Relaxed structures from a DFT study of Be on In's site at the In core of the 30° Shockley partial in InP (F-43m)

They can include metastable forms and reference structures, such as a clean host or a free molecule. Learned potentials proposed many of the starting structures, and made any amorphous part.

The defect in the dipole's cell (BeIn287P288, charge +1), relaxed in r2SCAN:
576
Lattice="22.3452 -20.4671 0.9988 21.172 20.4671 -0.9253 0 0 16.707" pbc="T T T"
P 13.005 9.791 -0.401
P 27.514 9.776 -0.252
In 15.428 10.648 -0.283
In 29.915 10.627 -0.344
P 15.453 13.217 -0.272
P 17.895 6.39 -0.224
P 25.145 6.372 -0.187
In 20.314 7.229 -0.186
In 27.548 7.223 -0.242
P 20.283 9.785 -0.207
In 22.697 10.629 -0.2
P 22.697 13.186 -0.165
In 25.103 14.034 -0.198
In 17.882 14.052 -0.183
P 22.814 2.966 -0.098
In 17.971 3.837 -0.149
In 25.217 3.817 -0.119
P 17.948 16.612 -0.101
P 25.126 16.59 -0.118
In 20.375 17.475 -0.069
In 15.863 0.441 0.04
In 22.96 0.413 0.033
P 13.525 -0.481 0.143
In 20.708 -2.983 0.175
In 28.003 -2.982 0.249
In 13.55 -3.037 0.295
P 30.529 -7.229 0.399
P 32.978 -3.744 0.384
In 11.178 -6.571 0.484
In 32.945 -6.326 0.491
P 11.228 -4.055 0.495
P 8.741 -7.296 0.619
In 6.345 -3.011 0.738
In 35.413 -2.924 0.842
P 6.386 -0.447 0.87
In 4.051 0.466 0.986
P 42.901 -0.43 1.073
In 40.493 0.429 1.115
P 35.594 -0.387 1.24
P 4.404 3 1.242
In 6.857 3.83 1.305
P 6.92 6.387 1.422
In 35.917 3.889 1.509
P 9.972 -0.64 1.634
P 35.969 6.438 1.555
In 9.358 7.202 1.619
P 11.893 2.919 1.721
P 33.514 3.12 1.69
In 31.155 7.263 1.695
P 31.138 9.812 1.726
In 11.792 10.67 1.669
In 14.303 3.825 1.849
P 14.244 6.383 1.767
P 28.766 6.383 1.837
P 16.649 9.794 1.816
In 26.311 10.627 1.844
In 28.828 3.826 1.909
P 21.526 6.378 1.91
In 16.667 7.234 1.852
In 23.938 7.223 1.902
P 23.904 9.779 1.887
In 19.071 10.637 1.878
P 19.085 13.197 1.908
P 26.304 13.182 1.877
In 21.502 14.047 1.93
P 31.258 -0.459 2.02
P 19.188 2.977 1.961
P 26.434 2.967 1.972
In 21.601 3.822 1.98
P 21.557 16.606 2.015
In 23.97 17.468 1.995
P 24.196 -0.441 2.123
In 12.244 0.408 2.146
In 19.36 0.428 2.142
In 26.597 0.415 2.091
In 21.924 -16.621 2.239
P 16.957 -0.426 2.19
P 19.511 -17.484 2.279
P 22 -14.064 2.33
In 24.417 -13.213 2.34
In 21.999 -6.391 2.342
P 21.935 -3.836 2.268
In 17.107 -2.98 2.302
In 24.348 -2.993 2.278
In 33.502 0.655 2.327
In 17.199 -13.189 2.395
P 24.443 -10.654 2.373
P 17.203 -10.636 2.425
In 19.612 -9.791 2.375
In 26.864 -9.812 2.42
P 26.856 -7.252 2.39
P 19.587 -7.236 2.359
In 14.755 -6.404 2.448
P 14.713 -3.847 2.41
P 29.234 -3.845 2.369
In 31.652 -2.96 2.407
In 29.276 -6.403 2.467
In 9.962 -3.105 2.478
P 31.726 -10.688 2.564
In 12.376 -9.82 2.565
P 12.359 -7.271 2.609
P 34.161 -7.22 2.605
In 7.535 -6.444 2.716
In 36.594 -6.4 2.819
P 7.558 -3.891 2.776
In 7.815 0.425 2.804
P 36.657 -3.839 2.905
In 39.101 -3.008 3.003
P 2.952 -0.438 3.088
In 0.56 0.435 3.132
P 39.358 -0.458 3.217
In 36.975 0.384 3.3
P 8.131 2.925 3.379
P 37.096 2.963 3.557
In 10.59 3.721 3.747
P 10.582 6.306 3.731
In 34.777 7.276 3.659
In 32.381 3.987 3.809
P 32.351 6.512 3.799
In 12.998 7.21 3.837
P 13.004 9.784 3.775
In 29.931 10.647 3.828
In 27.56 7.235 3.927
P 27.527 9.79 3.922
In 15.429 10.632 3.9
P 15.455 13.196 3.917
P 15.529 2.971 3.975
P 30.043 2.966 3.985
In 17.955 3.821 4.033
P 17.887 6.38 3.955
P 25.157 6.377 3.988
In 20.307 7.226 3.992
P 20.283 9.785 3.97
In 22.698 10.635 3.977
P 22.709 13.196 4.011
In 17.88 14.039 4.003
In 25.12 14.052 3.978
P 22.824 2.97 4.076
In 25.225 3.821 4.053
P 17.942 16.597 4.096
P 25.182 16.615 4.058
In 20.363 17.462 4.117
P 27.747 -0.455 4.226
P 20.6 -0.434 4.218
In 15.669 0.426 4.241
In 22.997 0.419 4.206
In 30.132 0.391 4.155
P 23.122 -17.476 4.323
In 25.545 -16.616 4.335
In 18.315 -16.622 4.381
P 25.625 -14.059 4.432
In 20.799 -13.206 4.426
P 23.209 -7.243 4.439
P 18.325 -3.837 4.384
P 25.567 -3.849 4.386
In 20.727 -2.987 4.352
In 27.984 -3.001 4.429
P 13.227 -0.435 4.371
P 18.39 -14.062 4.467
In 28.051 -13.214 4.502
P 28.089 -10.651 4.52
P 20.814 -10.647 4.462
In 16.006 -9.794 4.524
In 23.228 -9.801 4.458
P 15.979 -7.244 4.519
In 18.383 -6.391 4.451
In 25.628 -6.405 4.467
In 13.478 -2.986 4.477
P 13.606 -10.651 4.62
In 30.517 -9.804 4.633
P 30.533 -7.229 4.573
P 32.989 -3.734 4.552
In 11.116 -6.36 4.67
In 32.95 -6.322 4.664
P 11.06 -3.769 4.688
P 8.737 -7.266 4.795
In 6.429 -3.005 4.907
In 35.456 -2.977 5.002
P 6.719 -0.443 4.997
In 4.269 0.424 5.133
In 33.598 0.657 5.131
P 42.884 -0.446 5.278
In 40.505 0.433 5.34
P 35.845 -0.471 5.441
P 4.436 2.979 5.409
In 6.878 3.811 5.463
P 6.929 6.374 5.586
In 35.959 3.909 5.658
P 35.985 6.452 5.733
In 9.361 7.2 5.789
In 11.792 10.666 5.843
P 11.841 2.885 5.928
P 33.575 3.105 5.871
P 14.229 6.36 5.949
In 31.142 7.298 5.903
P 31.133 9.838 5.916
In 14.274 3.794 6.037
In 28.821 3.832 6.048
P 28.763 6.389 6.013
In 16.655 7.22 6.031
P 16.644 9.783 6.001
In 26.311 10.621 6.018
P 19.195 2.978 6.134
P 21.529 6.377 6.084
In 23.94 7.221 6.074
P 23.903 9.777 6.061
In 19.067 10.629 6.057
P 19.087 13.19 6.091
P 26.298 13.175 6.057
In 21.503 14.045 6.106
P 31.494 -0.375 6.244
P 26.43 2.969 6.151
In 21.606 3.822 6.153
P 21.563 16.605 6.192
In 23.975 17.477 6.158
P 16.98 -0.433 6.288
P 24.175 -0.443 6.326
In 19.377 0.428 6.28
In 26.567 0.417 6.305
In 21.925 -16.614 6.42
P 19.514 -17.478 6.458
P 22.001 -14.057 6.509
In 24.416 -13.2 6.518
P 24.446 -10.642 6.549
P 19.586 -7.232 6.545
In 21.998 -6.391 6.525
P 14.714 -3.854 6.536
P 21.933 -3.836 6.456
P 29.262 -3.821 6.537
In 17.108 -2.985 6.459
In 24.345 -2.995 6.461
In 17.216 -13.181 6.568
P 17.208 -10.629 6.61
In 19.617 -9.787 6.556
In 26.869 -9.8 6.599
P 26.867 -7.239 6.566
In 14.762 -6.408 6.605
In 29.29 -6.387 6.639
In 31.678 -2.913 6.573
In 12.104 0.4 6.566
P 31.726 -10.691 6.74
In 12.378 -9.819 6.699
P 12.363 -7.273 6.698
P 34.159 -7.224 6.78
In 7.531 -6.462 6.907
In 9.926 -3.105 6.918
In 36.597 -6.419 7.007
P 7.528 -3.913 6.997
P 36.656 -3.859 7.099
In 39.094 -3.006 7.194
P 2.982 -0.427 7.193
In 7.674 0.442 7.229
In 0.583 0.436 7.284
P 39.349 -0.454 7.439
In 36.989 0.462 7.512
P 8.087 2.961 7.58
P 9.929 -0.631 7.741
P 37.118 3.009 7.732
In 34.773 7.298 7.828
In 10.559 3.741 7.944
In 32.365 3.932 7.944
P 10.573 6.32 7.91
P 32.365 6.47 7.972
In 12.995 7.214 8.014
P 13.004 9.789 7.952
In 29.916 10.626 8.024
P 15.557 2.975 8.147
P 17.894 6.39 8.13
In 27.55 7.224 8.106
P 20.283 9.784 8.148
P 27.515 9.776 8.102
In 15.43 10.638 8.084
P 15.455 13.205 8.112
P 30.017 3.003 8.157
In 17.969 3.838 8.204
In 25.219 3.819 8.232
P 25.147 6.373 8.168
In 20.313 7.229 8.166
In 22.697 10.629 8.152
P 22.697 13.185 8.189
In 17.883 14.045 8.184
In 25.104 14.034 8.155
P 25.127 16.589 8.237
In 30.195 0.458 8.28
P 22.817 2.967 8.256
P 17.949 16.606 8.282
In 20.377 17.471 8.299
P 20.557 -0.427 8.407
P 27.82 -0.441 8.391
In 15.862 0.442 8.393
In 22.967 0.415 8.403
P 23.13 -17.476 8.498
In 25.556 -16.618 8.498
In 20.711 -2.98 8.532
P 13.524 -0.481 8.496
In 18.35 -16.609 8.568
P 18.4 -14.053 8.646
P 25.628 -14.06 8.6
In 20.809 -13.2 8.607
P 20.822 -10.642 8.64
In 23.236 -9.795 8.638
P 23.22 -7.237 8.616
In 18.37 -6.384 8.63
In 25.638 -6.395 8.643
P 18.303 -3.827 8.564
P 25.585 -3.837 8.563
In 13.55 -3.037 8.649
In 28.005 -2.994 8.599
In 28.058 -13.226 8.67
P 28.089 -10.659 8.695
In 15.992 -9.786 8.702
P 15.961 -7.231 8.701
P 30.526 -7.234 8.749
P 32.966 -3.753 8.725
P 13.58 -10.619 8.797
In 30.515 -9.811 8.81
In 11.178 -6.57 8.839
In 32.944 -6.342 8.842
P 11.228 -4.054 8.849
P 8.742 -7.297 8.978
In 6.346 -3.012 9.091
In 35.415 -3.011 9.174
P 6.386 -0.448 9.227
In 4.052 0.466 9.347
P 42.919 -0.435 9.465
In 40.52 0.43 9.545
P 35.723 -0.455 9.555
P 4.404 3.001 9.598
In 6.857 3.83 9.66
In 35.987 3.919 9.84
P 6.919 6.387 9.777
P 35.978 6.456 9.901
P 9.973 -0.64 9.985
In 33.555 0.666 9.969
In 9.358 7.202 9.974
In 11.793 10.667 10.022
P 11.892 2.92 10.074
P 33.566 3.15 10.057
P 14.243 6.383 10.121
In 31.16 7.255 10.089
P 31.141 9.804 10.098
In 14.303 3.825 10.202
In 28.812 3.844 10.246
P 28.764 6.394 10.194
In 16.667 7.231 10.209
P 16.651 9.791 10.18
P 23.903 9.78 10.239
In 19.072 10.634 10.235
In 26.31 10.627 10.197
P 26.305 13.182 10.229
P 19.185 2.977 10.314
P 26.431 2.967 10.328
In 21.597 3.824 10.332
P 21.524 6.378 10.263
In 23.934 7.225 10.253
P 19.089 13.193 10.27
In 21.505 14.044 10.287
P 31.38 -0.431 10.449
P 21.561 16.602 10.378
In 23.974 17.467 10.352
P 16.953 -0.426 10.543
P 24.22 -0.435 10.491
In 12.243 0.408 10.499
In 19.355 0.428 10.496
In 26.628 0.419 10.483
P 19.524 -17.479 10.649
In 21.937 -16.617 10.602
P 21.942 -3.831 10.624
In 24.357 -2.988 10.637
P 22.004 -14.059 10.689
In 17.215 -13.18 10.744
In 24.422 -13.208 10.696
P 24.447 -10.648 10.728
In 19.617 -9.786 10.729
P 19.591 -7.231 10.714
P 26.864 -7.241 10.744
In 22.004 -6.386 10.698
P 29.251 -3.826 10.721
In 17.106 -2.98 10.657
P 17.207 -10.63 10.778
In 26.869 -9.804 10.774
In 14.755 -6.405 10.803
In 29.286 -6.393 10.819
P 14.712 -3.849 10.764
In 9.962 -3.105 10.831
In 31.682 -2.984 10.777
P 31.725 -10.688 10.921
In 12.377 -9.822 10.921
P 12.359 -7.273 10.964
P 34.157 -7.221 10.961
In 7.535 -6.442 11.071
P 7.559 -3.89 11.13
In 36.583 -6.384 11.191
In 7.819 0.426 11.156
P 36.619 -3.812 11.298
In 39.071 -2.999 11.367
P 2.959 -0.44 11.454
In 0.571 0.436 11.514
P 39.236 -0.436 11.6
In 36.855 0.471 11.744
P 8.133 2.926 11.732
P 37.096 3.017 11.927
In 34.777 7.259 12.019
In 10.592 3.723 12.101
P 10.584 6.307 12.085
P 13.004 9.787 12.13
In 32.371 3.875 12.229
P 32.374 6.418 12.164
In 13 7.212 12.192
In 29.928 10.65 12.189
P 15.528 2.97 12.328
P 30.004 2.993 12.341
P 17.887 6.377 12.309
P 25.15 6.381 12.34
In 20.307 7.224 12.346
In 27.55 7.241 12.283
P 20.285 9.782 12.325
P 27.524 9.794 12.276
In 15.427 10.643 12.257
In 22.699 10.633 12.331
P 15.45 13.211 12.28
In 25.123 14.05 12.332
P 22.818 2.97 12.427
In 17.954 3.819 12.387
In 25.216 3.827 12.405
P 22.713 13.193 12.365
In 17.877 14.049 12.357
P 25.188 16.612 12.412
P 17.931 16.609 12.45
In 20.356 17.464 12.471
P 20.594 -0.436 12.57
P 27.857 -0.433 12.592
In 15.665 0.425 12.594
In 22.989 0.419 12.557
In 30.252 0.463 12.596
P 23.127 -17.475 12.688
In 18.336 -16.609 12.748
In 25.549 -16.613 12.694
P 18.323 -3.84 12.737
P 25.59 -3.832 12.742
In 20.726 -2.988 12.706
P 13.224 -0.436 12.724
P 18.389 -14.052 12.825
P 25.626 -14.056 12.788
In 20.801 -13.199 12.783
P 20.817 -10.641 12.817
In 23.233 -9.793 12.813
P 23.219 -7.234 12.794
In 18.38 -6.395 12.805
In 25.64 -6.392 12.824
In 13.477 -2.987 12.831
In 28.012 -2.985 12.795
In 28.051 -13.212 12.857
P 28.088 -10.649 12.875
In 16.001 -9.804 12.88
P 15.977 -7.252 12.873
P 30.525 -7.228 12.929
P 32.962 -3.757 12.92
P 13.601 -10.668 12.974
In 30.514 -9.803 12.989
In 11.115 -6.362 13.025
In 32.943 -6.338 13.026
P 11.059 -3.77 13.042
P 8.736 -7.264 13.151
In 6.433 -3.003 13.26
In 35.37 -2.871 13.364
P 6.73 -0.442 13.351
In 4.283 0.425 13.489
P 42.839 -0.44 13.632
P 35.381 -0.297 13.723
In 40.447 0.432 13.703
P 4.442 2.98 13.764
In 6.882 3.814 13.817
P 6.932 6.377 13.939
In 35.89 3.865 14.039
P 35.953 6.414 14.096
In 9.363 7.204 14.143
Be 33.535 0.712 14.197
P 33.561 2.849 14.229
In 11.795 10.671 14.199
P 11.842 2.885 14.282
P 14.23 6.36 14.303
In 31.154 7.27 14.25
P 31.136 9.815 14.261
In 14.275 3.795 14.391
In 28.795 3.849 14.426
P 21.527 6.376 14.438
P 28.758 6.4 14.364
In 16.656 7.221 14.384
In 23.937 7.222 14.43
P 16.646 9.784 14.35
P 23.902 9.777 14.416
In 19.069 10.631 14.408
In 26.309 10.621 14.374
P 19.09 13.191 14.438
P 26.298 13.174 14.412
P 19.193 2.976 14.487
P 26.414 2.966 14.498
In 21.604 3.822 14.507
In 21.506 14.045 14.457
P 21.566 16.605 14.538
In 23.978 17.477 14.507
P 16.975 -0.436 14.64
P 31.679 -0.29 14.623
In 19.371 0.426 14.631
In 26.573 0.413 14.638
P 24.179 -0.444 14.663
P 19.508 -17.48 14.825
In 21.921 -16.612 14.779
P 21.934 -3.838 14.808
In 17.105 -2.988 14.812
In 24.348 -2.995 14.814
P 21.999 -14.054 14.865
In 17.189 -13.205 14.928
In 24.416 -13.195 14.873
P 24.451 -10.636 14.904
In 19.606 -9.797 14.911
P 19.583 -7.24 14.898
P 26.881 -7.223 14.922
In 21.996 -6.395 14.878
P 14.712 -3.858 14.89
P 29.296 -3.784 14.903
In 12.105 0.401 14.921
P 17.195 -10.649 14.964
In 26.874 -9.788 14.954
In 14.759 -6.413 14.959
In 29.307 -6.358 15
In 31.717 -2.857 14.952
P 31.729 -10.687 15.093
In 12.376 -9.829 15.055
P 12.361 -7.281 15.051
P 34.158 -7.219 15.138
In 7.529 -6.457 15.26
In 36.579 -6.361 15.348
In 9.927 -3.104 15.272
P 7.528 -3.91 15.351
P 36.613 -3.788 15.435
In 39.064 -2.981 15.537
P 2.982 -0.427 15.537
In 0.583 0.436 15.618
In 7.68 0.444 15.583
P 39.183 -0.419 15.755
In 36.763 0.465 15.828
P 8.09 2.963 15.934
P 9.931 -0.631 16.097
P 37.077 3.003 16.102
In 34.758 7.281 16.195
In 10.561 3.743 16.298
In 32.375 3.856 16.274
P 10.575 6.322 16.263
P 32.364 6.414 16.305
In 12.997 7.217 16.368
P 15.558 2.975 16.501
P 29.998 3 16.502
In 30.203 0.456 16.59
P 27.812 -0.435 16.714
P 23.132 -17.477 16.849
P 20.552 -0.431 16.753
In 18.311 -16.617 16.921
In 25.557 -16.616 16.85
P 18.3 -3.832 16.915
P 25.585 -3.838 16.915
P 18.385 -14.06 17.003
P 25.629 -14.059 16.952
In 20.795 -13.205 16.96
In 28.059 -13.224 17.022
P 28.091 -10.658 17.047
P 20.817 -10.647 16.993
In 23.231 -9.798 16.99
P 23.218 -7.24 16.969
In 18.366 -6.389 16.983
In 25.637 -6.395 16.997
In 15.985 -9.795 17.057
P 15.958 -7.239 17.053
P 13.575 -10.632 17.152
In 30.516 -9.805 17.161
